Relaxed surfaces of TbCo2In (Pmma)

Miller indices refer to the conventional cell with roughly a = 5.0 Å, b = 4.0 Å, c = 7.2 Å. A slab's termination, or an adsorbate's site, needn't be the most stable one. Unless it was free, the lattice is the bulk crystal's, which may come from another functional.

A (001) slab (4 Co, 2 In and 2 Tb atoms, net moment 5 μB), relaxed in RPBE:
8
Lattice="4.0377 0 0 0 5.108 0 0 0 20.4957" pbc="T T F"
In 2.019 1.277 7.708
Tb 0 3.831 8.157
Co 0 1.277 9.735
Co 2.019 0 10.248
Co 2.019 2.554 10.248
Co 0 3.831 10.761
Tb 0 1.277 12.339
In 2.019 3.831 12.788

A (001) slab with C added as an adsorbate (1 C, 8 Co, 4 In and 4 Tb atoms, net moment 10.5 μB), relaxed in RPBE with the first 10 atoms held:
17
Lattice="4.0377 5.108 0 -4.0377 5.108 0 0 0 20.4957" pbc="T T F"
In -2.019 6.385 6.458
In 2.019 6.385 6.458
Tb 0 3.831 6.907
Tb 0 8.939 6.907
Co 0 1.277 8.485
Co 0 6.385 8.485
Co -2.019 2.554 8.998
Co 2.019 2.554 8.998
Co -2.019 5.108 8.998
Co 2.019 5.108 8.998
Co 0 8.94 9.487
Co 0 3.832 9.638
Tb 0 1.389 11.196
Tb 0 6.273 11.2
C 0 3.83 11.472
In -2.254 3.831 11.695
In 2.254 3.831 11.695

A (001) slab with C added as an adsorbate (1 C, 8 Co, 4 In and 4 Tb atoms, net moment 8.9 μB), relaxed in RPBE with the first 10 atoms held:
17
Lattice="4.0377 5.108 0 -4.0377 5.108 0 0 0 20.4957" pbc="T T F"
In -2.019 6.385 6.458
In 2.019 6.385 6.458
Tb 0 3.831 6.907
Tb 0 8.939 6.907
Co 0 1.277 8.485
Co 0 6.385 8.485
Co -2.019 2.554 8.998
Co 2.019 2.554 8.998
Co -2.019 5.108 8.998
Co 2.019 5.108 8.998
Co 0.027 3.879 9.515
Co 0.041 8.838 9.479
C 2.858 6.451 10.003
Tb 0.52 6.505 11.14
Tb -3.451 5.826 11.349
In 2.084 3.623 11.556
In -1.175 3.586 11.933

A (001) slab with CH3 added as an adsorbate (1 C, 8 Co, 3 H, 4 In and 4 Tb atoms, net moment 10.4 μB), relaxed in RPBE with the first 10 atoms held:
20
Lattice="4.0377 5.108 0 -4.0377 5.108 0 0 0 20.4957" pbc="T T F"
In -2.019 6.385 6.458
In 2.019 6.385 6.458
Tb 0 3.831 6.907
Tb 0 8.939 6.907
Co 0 1.277 8.485
Co 0 6.385 8.485
Co -2.019 2.554 8.998
Co 2.019 2.554 8.998
Co -2.019 5.108 8.998
Co 2.019 5.108 8.998
Co 0.002 3.826 9.53
Co -0.001 8.937 9.53
Tb -0.256 1.27 11.187
Tb 0.251 6.378 11.188
In 2.019 3.536 11.492
In -2.018 4.102 11.486
C 2 6.404 13.193
H -1.147 1.803 13.623
H 1.17 7.02 13.6
H 1.935 5.438 13.724

A (001) slab (8 Co, 4 In and 4 Tb atoms), relaxed in RPBE:
16
Lattice="4.033 0 0 0 5.1075 0 0 0 27.8157" pbc="T T F"
In 2.016 1.277 7.714
Tb 0 3.831 8.182
Co 0 1.277 9.683
Co 2.016 2.569 10.239
Co 2.016 5.092 10.239
Co 0 3.831 10.829
Tb 0 1.277 12.308
In 2.016 3.831 12.784
In 2.016 1.277 15.031
Tb 0 3.831 15.508
Co 0 1.277 16.987
Co 2.016 0.015 17.576
Co 2.016 2.539 17.576
Co 0 3.831 18.133
Tb 0 1.277 19.634
In 2.016 3.831 20.102

A (001) slab with C added as an adsorbate (1 C, 16 Co, 8 In and 8 Tb atoms, net moment 1 μB), relaxed in RPBE with the first 20 atoms held:
33
Lattice="4.033 5.1075 0 -4.033 5.1075 0 0 0 27.8157" pbc="T T F"
In -2.016 6.384 6.464
In 2.016 6.384 6.464
Tb 0 3.831 6.932
Tb 0 8.938 6.932
Co 0 1.277 8.433
Co 0 6.384 8.433
Co -2.016 2.569 8.99
Co 2.016 2.569 8.99
Co -2.016 5.092 8.99
Co 2.016 5.092 8.99
Co 0 3.831 9.579
Co 0 8.938 9.579
Tb 0 1.277 11.058
Tb 0 6.384 11.058
In -2.016 3.831 11.534
In 2.016 3.831 11.534
In -2.016 6.384 13.781
In 2.016 6.384 13.781
Tb 0 3.831 14.258
Tb 0 8.938 14.258
Co 0 1.299 15.757
Co 0 6.362 15.757
Co -2.025 5.117 16.319
Co 2.025 5.117 16.319
Co -2.008 7.651 16.319
Co 2.008 7.651 16.319
Co 0 8.938 16.865
Co 0 3.831 16.995
Tb 0 1.397 18.509
Tb 0 6.264 18.509
C 0 3.831 18.846
In -2.243 3.831 19.038
In 2.243 3.831 19.038

A (001) slab with CH3 added as an adsorbate (1 C, 16 Co, 3 H, 8 In and 8 Tb atoms, net moment 0.7 μB), relaxed in RPBE with the first 20 atoms held:
36
Lattice="4.033 5.1075 0 -4.033 5.1075 0 0 0 27.8157" pbc="T T F"
In -2.016 6.384 6.464
In 2.016 6.384 6.464
Tb 0 3.831 6.932
Tb 0 8.938 6.932
Co 0 1.277 8.433
Co 0 6.384 8.433
Co -2.016 2.569 8.99
Co 2.016 2.569 8.99
Co -2.016 5.092 8.99
Co 2.016 5.092 8.99
Co 0 3.831 9.579
Co 0 8.938 9.579
Tb 0 1.277 11.058
Tb 0 6.384 11.058
In -2.016 3.831 11.534
In 2.016 3.831 11.534
In -2.016 6.384 13.781
In 2.016 6.384 13.781
Tb 0 3.831 14.258
Tb 0 8.938 14.258
Co 0.015 1.275 15.78
Co -0.015 6.382 15.78
Co 2.016 5.135 16.254
Co 2.016 7.619 16.251
Co 2.016 2.56 16.363
Co -2.017 5.087 16.367
Co -0.001 3.819 16.898
Co 0 8.926 16.898
Tb 0.271 1.265 18.527
Tb -0.272 6.372 18.527
In -2.017 3.488 18.768
In 2.016 4.138 18.768
C -2.017 6.436 20.515
H 1.157 1.894 20.938
H -1.153 6.988 20.944
H -2.026 5.462 21.034

A (001) slab (16 Co, 8 In and 8 Tb atoms), relaxed in RPBE with the first 20 atoms held:
32
Lattice="4.033 5.1075 0 -4.033 5.1075 0 0 0 27.8157" pbc="T T F"
In -2.016 6.384 6.464
In 2.016 6.384 6.464
Tb 0 3.831 6.932
Tb 0 8.938 6.932
Co 0 1.277 8.433
Co 0 6.384 8.433
Co -2.016 2.569 8.99
Co 2.016 2.569 8.99
Co -2.016 5.092 8.99
Co 2.016 5.092 8.99
Co 0 3.831 9.579
Co 0 8.938 9.579
Tb 0 1.277 11.058
Tb 0 6.384 11.058
In -2.016 3.831 11.534
In 2.016 3.831 11.534
In -2.016 6.384 13.781
In 2.016 6.384 13.781
Tb 0 3.831 14.258
Tb 0 8.938 14.258
Co 0.001 1.276 15.741
Co -0.001 6.383 15.741
Co -2.017 5.123 16.331
Co 2.016 5.125 16.329
Co -2.017 7.642 16.331
Co 2.016 7.639 16.329
Co 0 3.827 16.88
Co 0 8.934 16.88
Tb 0.007 1.273 18.387
Tb -0.007 6.38 18.387
In -2.017 3.817 18.854
In 2.016 3.835 18.854
